Relaxed structures: K2GeCl6

In K2GeCl6, every Cl atom was replaced by F, Br or I. Each began in the structure of K2GeCl6, and the atoms and the lattice relaxed within its symmetry.

K2GeCl6 (I4/m), relaxed in r2SCAN (VASP):
{"group": "I4/m", "cell": {"a": 6.875, "c": 9.879}, "sites": [["Cl", "4e", 0, 0, 0.2338], ["Cl", "8h", 0.2151, 0.2569, 0], ["Ge", "2a", 0, 0, 0], ["K", "4d", 0, 0.5, 0.25]]}

K2GeCl6 (I4/m), relaxed in PBEsol (GPAW):
{"group": "I4/m", "cell": {"a": 6.814, "c": 9.87}, "sites": [["Cl", "4e", 0, 0, 0.2341], ["Cl", "8h", 0.211, 0.2642, 0], ["Ge", "2a", 0, 0, 0], ["K", "4d", 0, 0.5, 0.25]]}

K2GeCl6 (I4/m), relaxed in revTPSS (VASP):
{"group": "I4/m", "cell": {"a": 6.907, "c": 9.861}, "sites": [["Cl", "4e", 0, 0, 0.2344], ["Cl", "8h", 0.219, 0.2525, 0], ["Ge", "2a", 0, 0, 0], ["K", "4d", 0, 0.5, 0.25]]}

K2GeCl6 (I4/m), relaxed in MS-B86bl (VASP):
{"group": "I4/m", "cell": {"a": 7.27, "c": 10.429}, "sites": [["Cl", "4e", 0, 0, 0.2233], ["Cl", "8h", 0.1906, 0.2571, 0], ["Ge", "2a", 0, 0, 0], ["K", "4d", 0, 0.5, 0.25]]}

K2GeF6 (Fm-3m), relaxed in r2SCAN (VASP):
{"group": "Fm-3m", "cell": {"a": 8.135}, "sites": [["F", "24e", 0, 0, 0.2224], ["Ge", "4a", 0, 0, 0], ["K", "8c", 0.25, 0.25, 0.25]]}

K2GeF6 (Fm-3m), relaxed in PBEsol (GPAW):
{"group": "Fm-3m", "cell": {"a": 8.195}, "sites": [["F", "24e", 0, 0, 0.2222], ["Ge", "4a", 0, 0, 0], ["K", "8c", 0.25, 0.25, 0.25]]}

K2GeF6 (started in Fm-3m), relaxed in MS-B86bl (VASP):
{"group": "I4/mmm", "cell": {"a": 6.066, "c": 8.576}, "sites": [["F", "4e", 0, 0, 0.2125], ["F", "8h", 0.2125, 0.2125, 0], ["Ge", "2a", 0, 0, 0], ["K", "4d", 0, 0.5, 0.25]]}

K2GeBr6 (I4/m), relaxed in PBEsol (GPAW):
{"group": "I4/m", "cell": {"a": 7.076, "c": 10.809}, "sites": [["Br", "4e", 0, 0, 0.2323], ["Br", "8h", 0.2004, 0.2884, 0], ["Ge", "2a", 0, 0, 0], ["K", "4d", 0, 0.5, 0.25]]}

K2GeBr6 (I4/m), relaxed in MS-B86bl (VASP):
{"group": "I4/m", "cell": {"a": 7.655, "c": 11.158}, "sites": [["Br", "4e", 0, 0, 0.2258], ["Br", "8h", 0.1879, 0.2692, 0], ["Ge", "2a", 0, 0, 0], ["K", "4d", 0, 0.5, 0.25]]}

K2GeI6 (I4/m), unstable to distortion according to a learned potential, relaxed in PBEsol (GPAW):
{"group": "I4/m", "cell": {"a": 7.359, "c": 12.353}, "sites": [["Ge", "2a", 0, 0, 0], ["I", "4e", 0, 0, 0.229], ["I", "8h", 0.1855, 0.7019, 0.5], ["K", "4d", 0, 0.5, 0.25]]}

K2GeI6 (I4/m), unstable to distortion according to a learned potential, relaxed in revTPSS (VASP):
{"group": "I4/m", "cell": {"a": 7.51, "c": 12.281}, "sites": [["Ge", "2a", 0, 0, 0], ["I", "4e", 0, 0, 0.2296], ["I", "8h", 0.1938, 0.6997, 0.5], ["K", "4d", 0, 0.5, 0.25]]}

K2GeI6 (I4/m), unstable to distortion according to a learned potential, relaxed in MS-B86bl (VASP):
{"group": "I4/m", "cell": {"a": 8.095, "c": 12.45}, "sites": [["Ge", "2a", 0, 0, 0], ["I", "4e", 0, 0, 0.2247], ["I", "8h", 0.1872, 0.2862, 0], ["K", "4d", 0, 0.5, 0.25]]}

K2GeI6 (I4/m), unstable to distortion according to a learned potential, relaxed in PBEsol+D3 (SIESTA):
{"group": "I4/m", "cell": {"a": 7.338, "c": 12.154}, "sites": [["Ge", "2a", 0, 0, 0], ["I", "4e", 0, 0, 0.234], ["I", "8h", 0.1834, 0.706, 0.5], ["K", "4d", 0, 0.5, 0.25]]}

K2GeBr6 (I4/m), held on the lattice of K2GeCl6, relaxed in r2SCAN (VASP):
{"group": "I4/m", "cell": {"a": 6.876, "c": 9.871}, "sites": [["Br", "4e", 0, 0, 0.2475], ["Br", "8h", 0.2156, 0.2836, 0], ["Ge", "2a", 0, 0, 0], ["K", "4d", 0, 0.5, 0.25]]}

K2GeBr6 (I4/m), held on the lattice of K2GeCl6, relaxed in PBEsol (GPAW):
{"group": "I4/m", "cell": {"a": 6.814, "c": 9.876}, "sites": [["Br", "4e", 0, 0, 0.248], ["Br", "8h", 0.2105, 0.7146, 0.5], ["Ge", "2a", 0, 0, 0], ["K", "4d", 0, 0.5, 0.25]]}

K2GeBr6 (I4/m), held on the lattice of K2GeCl6, relaxed in MS-B86bl (VASP):
{"group": "I4/m", "cell": {"a": 7.27, "c": 10.431}, "sites": [["Br", "4e", 0, 0, 0.2387], ["Br", "8h", 0.2107, 0.27, 0], ["Ge", "2a", 0, 0, 0], ["K", "4d", 0, 0.5, 0.25]]}
